Relaxed structures from a DFT study of these cases:
- tetrakis(tert-butoxo)hafnium adsorbed on a full inhibitor layer of acetylacetone (enol) (bound by Hacac + NH2* → C5H7O2* + NH3; 3.4 per nm²) on amorphous Si3N4 with 4.3 NH2 and 4.3 NH per nm²
- the reaction [C5H7O2]* + Hf(OtBu)4 → OtBu* + [C5H7O2]Hf(OtBu)3 (Hf(OtBu)4 = tetrakis(tert-butoxo)hafnium) at a full inhibitor layer of acetylacetone (enol) (bound by Hacac + NH2* → C5H7O2* + NH3; 3.4 per nm²) on amorphous Si3N4 with 4.3 NH2 and 4.3 NH per nm²
- the reaction N-H* + Hf(OtBu)4 → N-Hf(OtBu)3* + tBuOH (Hf(OtBu)4 = tetrakis(tert-butoxo)hafnium) at a full inhibitor layer of acetylacetone (enol) (bound by Hacac + NH2* → C5H7O2* + NH3; 3.4 per nm²) on amorphous Si3N4 with 4.3 NH2 and 4.3 NH per nm²
- tetrakis(tert-butoxo)hafnium adsorbed on a full inhibitor layer of acetylacetone (enol) (bound by Hacac + NH2* → C5H7O2* + NH3; 3.4 per nm²), less one molecule per cell, on amorphous Si3N4 with 4.3 NH2 and 4.3 NH per nm²
- the reaction N-H* + Hf(OtBu)4 → N-Hf(OtBu)3* + tBuOH (Hf(OtBu)4 = tetrakis(tert-butoxo)hafnium) at a full inhibitor layer of acetylacetone (enol) (bound by Hacac + NH2* → C5H7O2* + NH3; 3.4 per nm²), less one molecule per cell, on amorphous Si3N4 with 4.3 NH2 and 4.3 NH per nm²
- the reaction [C5H7O2]* + Hf(OtBu)4 → OtBu* + [C5H7O2]Hf(OtBu)3 (Hf(OtBu)4 = tetrakis(tert-butoxo)hafnium) at a full inhibitor layer of acetylacetone (enol) (bound by Hacac + NH2* → C5H7O2* + NH3; 3.4 per nm²), less one molecule per cell, on amorphous Si3N4 with 4.3 NH2 and 4.3 NH per nm²

They can include metastable forms and reference structures, such as a clean host or a free molecule. Learned potentials proposed many of the starting structures, and made any amorphous part.

A slab (C31H79HfN43O10Si31), relaxed in r2SCAN+rVV10 with the first 39 atoms held:
195
Lattice="10.7284 0 0 0.5929 10.8538 0 0 0 32.5" pbc="T T F"
H 2.188 4.547 6
H 5.754 2.33 6.18
H 10.494 4.261 6.169
H 3.997 7.335 6.398
H 6.981 8.052 6.418
H 3.483 2.948 6.589
H 6.258 10.457 6.727
H 5.228 4.859 6.786
Si 1.007 4.577 6.898
H 1.956 8.568 7.009
H 10.335 1.802 7.179
N 3.734 6.919 7.282
Si 5.192 1.868 7.478
N 3.711 2.662 7.536
N 8.811 6.255 7.483
H 2.967 10.382 7.474
N 5.474 0.144 7.553
H 8.732 0.884 7.606
H 11.187 8.916 7.608
N 0.959 6.191 7.706
Si 7.428 7.49 7.714
N 8.138 0.096 7.828
Si 4.791 5.75 7.882
Si 2.231 7.385 7.867
N 10.335 8.554 8.019
N 1.193 3.546 8.275
Si 10.277 6.88 8.401
N 3.258 10.443 8.433
Si 10.619 2.415 8.501
N 6.178 6.616 8.522
Si 6.697 0.455 8.707
N 6.376 2.136 8.839
Si 2.889 3.427 8.774
Si 9.291 9.658 8.783
Si 8.696 4.95 8.914
N 7.897 8.588 8.904
N 9.094 3.269 8.985
N 3.942 4.813 9.137
N 2.371 7.853 9.543
Si 2.273 0.799 9.618
N 0.554 1.164 9.585
Si 3.489 9.262 9.625
N 9.789 5.972 9.78
Si 7.49 3.015 9.905
N 7.275 4.731 9.9
N 3.1 2.266 10
N 4.975 8.603 9.968
Si 6.63 8.917 10.023
Si 6.428 6.188 10.206
N 7.084 10.53 10.321
N 9.634 10.595 10.308
Si 3.944 5.083 10.824
N 3.457 10.569 10.797
Si 10.525 0.297 10.913
Si 1.973 7.068 11.095
N 7.047 7.575 11.054
N 2.322 5.336 11.298
N 5.022 6.278 11.25
Si 10.034 5.758 11.431
Si 8.4 10.381 11.481
Si 3.689 2.437 11.62
N 7.772 2.489 11.584
N 4.674 3.782 11.608
Si 4.706 7.942 11.591
N 0.975 9.692 11.566
N 0.389 7.059 11.721
N 10.509 4.112 11.764
N 3.044 7.989 12.134
N 4.737 1.282 12.314
N 10.494 1.361 12.334
Si 9.432 2.796 12.346
Si 1.417 4.217 12.285
N 8.969 8.877 12.278
Si 4.397 10.705 12.258
Si 10.641 8.585 12.377
N 2.211 2.702 12.546
H 5.118 4.039 12.482
N 8.717 6.025 12.492
Si 7.959 7.523 12.456
N 5.299 9.279 12.507
Si 6.422 1.765 12.83
Si 2.136 9.36 12.813
N 7.331 0.316 12.92
Si 1.308 1.37 13.227
N 2.947 10.81 13.29
H 8.818 5.531 13.37
H 5.767 9.232 13.401
H 7.699 10.475 13.624
O 1.189 4.905 13.816
H 3.85 6.056 13.825
O 7.092 7.763 13.849
N 0.851 8.804 13.828
H 3.711 4.297 13.912
H 6.62 5.108 13.916
N 9.185 3.296 13.974
H 9.895 3.933 14.32
H 3.461 2.434 14.425
N 6.277 2.553 14.359
H 7.116 3.143 14.401
C 3.503 5.22 14.44
H 0.937 8.081 14.527
H 9.069 0.574 14.642
H 9.004 2.601 14.685
C 2.051 5.381 14.7
C 6.465 7.042 14.772
H 8.499 9.213 14.817
O 1.039 1.623 14.872
C 6.811 5.611 14.867
H 7.872 5.493 15.096
O 5.585 9.923 15.137
H 6.926 0.685 15.216
C 3.377 2.081 15.441
H 4.059 5.216 15.374
H 4.049 1.214 15.528
O 10.02 6.23 15.475
H 2.927 8.5 15.491
C 5.52 7.59 15.572
C 4.996 8.936 15.586
C 9.337 0.439 15.691
H 6.228 5.141 15.654
H 10.819 10.675 15.704
C 1.997 1.627 15.815
C 1.628 6.03 15.816
C 8.627 9.212 15.893
H 9.569 1.401 16.146
H 3.668 2.903 16.106
H 9.534 8.647 16.092
C 3.611 9.057 16.139
O 6.987 0.536 16.174
C 11.015 6.413 16.181
H 5.024 6.887 16.218
H 3.29 10.089 16.174
H 7.781 8.706 16.357
C 8.81 10.607 16.424
H 2.408 6.339 16.495
H 10.136 3.985 16.567
Hf 6.058 2.491 16.788
C 1.826 1.296 17.119
H 3.523 8.6 17.126
H 8.46 5.773 17.163
O 7.798 3.093 17.284
O 5.093 4.126 17.425
C 10.945 7.124 17.512
H 0.792 8.052 17.459
O 1.211 10.158 17.478
C 10.073 3.68 17.61
H 2.66 1.646 17.719
H 10.381 2.64 17.684
H 2.505 4.311 17.682
H 3.783 6.561 17.678
H 9.923 7.359 17.789
C 0.986 0.397 17.891
C 8.991 10.573 17.915
C 8.659 3.849 18.139
C 8.21 5.304 18.113
H 6.292 9.76 18.097
H 9.915 10.05 18.146
H 10.778 4.278 18.191
H 8.441 0.734 18.308
O 5.443 1.48 18.334
H 7.133 5.351 18.251
H 0.681 6.508 18.287
H 5.424 6.627 18.341
H 4.574 10.066 18.298
H 8.166 10.041 18.378
C 4.423 6.218 18.487
C 3.01 4.183 18.641
C 4.445 4.696 18.574
C 5.53 10.044 18.82
H 3.002 3.13 18.906
H 8.691 5.866 18.916
C 0.697 0.765 19.332
C 5.201 0.575 19.41
H 2.446 4.726 19.404
H 4.02 6.628 19.417
H 10.349 0.692 19.481
H 3.105 1.069 19.513
H 1.027 1.767 19.602
H 8.866 2.249 19.587
C 8.588 3.301 19.561
H 5.477 9.285 19.605
H 5.44 3.277 19.861
C 5.179 4.33 19.865
H 1.156 0.03 19.996
H 7.303 0.297 19.986
H 7.588 3.4 19.973
H 6.085 4.922 19.985
C 3.951 0.992 20.183
H 9.283 3.85 20.202
C 6.353 0.586 20.418
H 4.084 1.944 20.696
H 4.534 4.531 20.725
H 3.716 0.233 20.932
H 6.461 1.581 20.85
H 6.714 10.748 21.23

A slab (C27H69HfN43O9Si31), relaxed in r2SCAN+rVV10 with the first 39 atoms held:
180
Lattice="10.7284 0 0 0.5929 10.8538 0 0 0 32.5" pbc="T T F"
H 2.188 4.547 6
H 5.754 2.33 6.18
H 10.494 4.261 6.169
H 3.997 7.335 6.398
H 6.981 8.052 6.418
H 3.483 2.948 6.589
H 6.258 10.457 6.727
H 5.228 4.859 6.786
Si 1.007 4.577 6.898
H 1.956 8.568 7.009
H 10.335 1.802 7.179
N 3.734 6.919 7.282
Si 5.192 1.868 7.478
N 3.711 2.662 7.536
N 8.811 6.255 7.483
H 2.967 10.382 7.474
N 5.474 0.144 7.553
H 8.732 0.884 7.606
H 11.187 8.916 7.608
N 0.959 6.191 7.706
Si 7.428 7.49 7.714
N 8.138 0.096 7.828
Si 4.791 5.75 7.882
Si 2.231 7.385 7.867
N 10.335 8.554 8.019
N 1.193 3.546 8.275
Si 10.277 6.88 8.401
N 3.258 10.443 8.433
Si 10.619 2.415 8.501
N 6.178 6.616 8.522
Si 6.697 0.455 8.707
N 6.376 2.136 8.839
Si 2.889 3.427 8.774
Si 9.291 9.658 8.783
Si 8.696 4.95 8.914
N 7.897 8.588 8.904
N 9.094 3.269 8.985
N 3.942 4.813 9.137
N 2.371 7.853 9.543
N 0.566 1.154 9.55
Si 2.285 0.802 9.616
Si 3.495 9.26 9.624
N 9.784 5.979 9.783
Si 7.485 3.02 9.892
N 7.276 4.738 9.899
N 3.095 2.276 10.019
N 4.984 8.605 9.967
Si 6.635 8.928 10.027
Si 6.426 6.194 10.211
N 7.092 10.537 10.334
N 9.635 10.589 10.285
Si 3.942 5.079 10.828
N 3.472 10.568 10.796
Si 10.528 0.288 10.861
Si 1.982 7.066 11.096
N 7.023 7.593 11.088
N 5.019 6.276 11.247
N 2.321 5.334 11.314
Si 10.028 5.762 11.43
N 0.99 9.691 11.518
Si 8.423 10.379 11.486
N 7.757 2.489 11.553
N 4.663 3.791 11.638
Si 4.732 7.945 11.596
Si 3.681 2.446 11.652
N 0.4 7.051 11.734
N 10.494 4.111 11.763
N 3.059 7.997 12.12
N 10.486 1.361 12.247
N 9.005 8.88 12.249
N 4.748 1.286 12.321
Si 9.415 2.772 12.308
Si 1.4 4.222 12.297
Si 4.406 10.714 12.262
Si 10.668 8.595 12.358
H 5.084 4.053 12.522
N 8.707 6.027 12.495
Si 7.988 7.549 12.464
N 5.279 9.281 12.543
N 2.207 2.717 12.588
Si 6.452 1.739 12.799
Si 2.155 9.383 12.761
N 7.379 0.318 12.918
Si 1.26 1.374 13.177
H 5.898 9.298 13.343
N 2.934 10.841 13.27
H 8.983 5.722 13.426
H 6.429 5.27 13.721
O 1.113 4.915 13.822
N 0.887 8.841 13.8
H 7.976 10.613 13.762
H 3.76 6.083 13.908
O 7.222 7.85 13.913
N 9.153 3.137 13.974
H 3.592 4.332 14.123
N 6.341 2.575 14.303
H 7.222 3.127 14.289
H 9.775 3.861 14.315
H 1.059 8.079 14.439
H 9.216 2.348 14.613
C 3.363 5.302 14.565
C 1.898 5.493 14.709
C 6.624 5.665 14.721
C 6.463 7.137 14.737
O 0.768 1.613 14.756
H 3.476 1.306 14.942
H 7.651 5.388 14.966
O 9.796 6.298 15.132
O 5.846 10.063 15.112
H 5.945 5.205 15.433
H 3 2.914 15.505
H 3.858 5.366 15.529
C 5.554 7.739 15.544
C 5.21 9.141 15.626
C 2.955 1.849 15.735
C 1.374 6.278 15.697
H 3.116 9.479 15.652
C 1.535 1.424 15.833
C 10.729 6.711 15.824
H 9.945 4.3 16.213
H 4.977 7.074 16.164
H 2.085 6.72 16.384
C 3.938 9.431 16.375
O 9.445 0.574 16.544
Hf 6.189 2.531 16.472
H 10.946 8.722 16.459
H 3.468 1.675 16.678
C 10.491 7.8 16.834
H 4.01 10.406 16.841
C 1.038 0.896 16.979
H 8.066 5.898 17.003
H 9.426 7.973 16.961
H 3.699 8.667 17.117
O 7.783 3.239 17.235
O 4.895 3.834 17.152
C 10.046 3.986 17.246
C 10.429 0.409 17.256
H 10.438 2.972 17.272
H 8.096 9.886 17.306
H 2.289 4.153 17.423
O 5.803 0.951 17.517
H 3.676 6.239 17.541
H 6.566 9.025 17.527
H 10.765 4.648 17.735
H 1.753 0.781 17.785
H 10.961 7.563 17.792
C 8.709 4.056 17.957
C 8.174 5.483 18.004
C 7.315 9.635 18.026
H 5.305 6.21 18.233
C 2.796 3.85 18.34
C 4.248 4.312 18.335
C 4.288 5.838 18.348
H 2.73 2.766 18.431
H 7.205 5.503 18.504
C 6.123 0.065 18.594
H 8.858 6.122 18.566
C 10.926 10.529 18.585
H 1.04 9.846 18.711
H 9.989 9.987 18.662
H 7.745 9.034 18.832
H 4.715 10.094 18.78
H 8.005 1.028 18.885
H 2.263 4.291 19.186
H 3.884 6.218 19.29
H 10.391 0.404 19.4
H 9.321 2.541 19.382
C 8.898 3.544 19.383
C 5.451 10.613 19.392
C 7.15 0.739 19.49
H 4.945 2.683 19.55
C 4.958 3.771 19.569
H 5.994 4.107 19.596
H 4.406 0.676 19.778
H 7.963 3.53 19.941
H 9.596 4.204 19.903
H 6.737 1.632 19.956
H 5.696 9.974 20.243
H 7.485 0.061 20.278
H 4.459 4.109 20.481
